Relaxed point defects in YNiSn (Pnma)

Each is one defect in a periodic cell, named by the atoms that it adds and removes. Nearby atoms may have rearranged, and its site needn't be the most stable one. Unless it was free, the lattice is the bulk crystal's, which may come from another functional.

One Y vacancy (Ni16Sn16Y15), relaxed in r2SCAN:
47
Lattice="-7.1434 0 7.648 7.1434 -8.8952 0 14.2868 -17.7904 15.296" pbc="T T T"
Ni 5.753 -7.783 0.702
Y 3.448 -5.573 1.532
Y 7.036 -9.977 2.327
Sn 4.919 -7.783 3.19
Ni 2.153 -3.321 3.167
Ni 4.892 -10.053 4.443
Sn 2.183 -5.571 4.462
Y 0.097 -3.365 5.363
Y 3.706 -7.783 6.064
Sn 5.909 -9.888 6.849
Sn -1.367 -5.56 7.001
Ni 1.4 -5.57 6.972
Ni 5.751 -12.171 8.249
Ni 12.793 -16.678 8.32
Sn 8.504 -12.271 8.314
Sn 1.356 -7.783 8.306
Y 10.656 -14.492 9.139
Y 3.513 -9.97 9.139
Y 14.188 -18.891 9.86
Y 7.036 -14.485 9.975
Sn 12.114 -16.678 10.835
Sn 4.917 -12.2 10.766
Ni 9.296 -12.246 10.815
Ni 2.293 -7.783 10.768
Ni 12.153 -18.903 12.126
Sn 9.342 -14.48 12.128
Ni 4.892 -14.409 12.091
Sn 2.199 -9.982 12.128
Y 7.24 -12.201 13.011
Y 10.763 -16.678 13.736
Y 3.688 -12.258 13.731
Sn 5.909 -14.574 14.497
Sn 12.92 -18.902 14.649
Ni 8.648 -14.399 14.636
Ni 1.505 -10.063 14.636
Sn 8.413 -16.678 15.818
Ni 12.894 -21.186 15.896
Sn 15.648 -21.086 15.962
Y 10.591 -18.889 16.828
Y 14.188 -23.361 17.508
Sn 12.061 -21.157 18.414
Ni 9.228 -16.678 18.403
Ni 12.153 -23.349 19.774
Sn 9.326 -18.891 19.757
Y 7.236 -16.678 20.683
Y 10.831 -21.099 21.379
Ni 8.543 -18.891 22.268

One Ni vacancy (Ni15Sn16Y16), relaxed in r2SCAN:
47
Lattice="-7.1434 0 7.648 7.1434 -8.8952 0 14.2868 -17.7904 15.296" pbc="T T T"
Ni 5.726 -7.783 0.661
Y 3.474 -5.573 1.544
Y 7.009 -10.057 2.236
Sn 4.947 -7.783 3.165
Ni 2.147 -3.338 3.17
Ni 4.988 -10.01 4.473
Sn 2.231 -5.555 4.495
Y 0.098 -3.332 5.383
Y 3.646 -7.783 6.134
Sn 5.773 -10.012 6.989
Sn -1.368 -5.57 6.957
Ni 1.41 -5.559 6.992
Ni 12.838 -16.678 8.308
Ni 5.74 -12.24 8.299
Sn 8.527 -12.229 8.298
Sn 1.323 -7.783 8.312
Y 10.634 -14.471 9.221
Y 3.491 -9.99 9.221
Y 14.215 -18.938 9.918
Y 7.009 -14.404 9.884
Sn 12.211 -16.678 10.813
Sn 4.921 -12.228 10.807
Ni 9.29 -12.228 10.818
Ni 12.048 -18.874 12.095
Ni 4.988 -14.452 12.121
Sn 9.323 -14.471 12.122
Sn 2.179 -9.991 12.122
Y 7.241 -12.235 13.031
Y 0.056 -7.783 13.052
Y 10.809 -16.678 13.737
Y 3.668 -12.218 13.74
Sn 12.919 -18.892 14.605
Ni 8.576 -14.463 14.643
Sn 5.773 -14.449 14.637
Ni 1.432 -9.999 14.643
Ni 12.883 -21.117 15.947
Sn 15.67 -21.128 15.946
Sn 8.476 -16.678 15.968
Y 10.617 -18.889 16.84
Y 14.215 -23.314 17.566
Sn 12.065 -21.129 18.455
Ni 9.309 -16.678 18.472
Ni 12.048 -23.378 19.743
Sn 9.374 -18.907 19.791
Y 7.273 -16.678 20.665
Y 10.811 -21.139 21.388
Ni 8.553 -18.903 22.288

One Sn vacancy (Ni16Sn15Y16), relaxed in r2SCAN:
47
Lattice="-7.1434 0 7.648 7.1434 -8.8952 0 14.2868 -17.7904 15.296" pbc="T T T"
Y 3.423 -5.519 1.584
Y 7.109 -9.786 2.138
Ni 2.173 -3.35 3.176
Sn 4.817 -7.784 3.263
Ni 4.946 -10.031 4.493
Sn 2.196 -5.576 4.516
Y 0.084 -3.317 5.367
Y 3.552 -7.784 6.271
Sn 5.775 -10.009 6.99
Sn -1.408 -5.558 6.986
Ni 1.374 -5.67 7.08
Ni -5.77 -1.002 7.08
Ni 12.87 -16.679 8.325
Sn 8.478 -12.262 8.333
Ni 5.745 -12.242 8.302
Ni 1.612 -7.784 8.301
Y 10.575 -14.557 9.19
Y 3.431 -9.905 9.19
Y -0.034 -5.781 9.786
Y 14.185 -18.886 9.937
Ni 2.038 -7.784 10.728
Sn 4.956 -12.233 10.783
Ni 9.316 -12.217 10.824
Sn 12.105 -16.679 10.852
Ni 12.127 -18.914 12.129
Sn 9.343 -14.452 12.127
Ni 4.946 -14.432 12.141
Sn 2.199 -10.01 12.127
Y 7.227 -12.25 13.015
Y 0.05 -7.784 12.992
Y 10.772 -16.679 13.735
Y 3.665 -12.232 13.742
Sn 12.879 -18.904 14.634
Sn 5.775 -14.453 14.638
Ni 8.541 -14.442 14.647
Ni 1.397 -10.02 14.647
Ni 12.888 -21.116 15.95
Sn 15.622 -21.096 15.981
Sn 8.504 -16.679 15.952
Y 10.566 -18.943 16.88
Y 14.185 -23.367 17.585
Sn 12.1 -21.124 18.431
Ni 9.259 -16.679 18.458
Ni 12.127 -23.339 19.777
Sn 9.34 -18.886 19.812
Y 7.255 -16.679 20.775
Y 10.809 -21.126 21.39
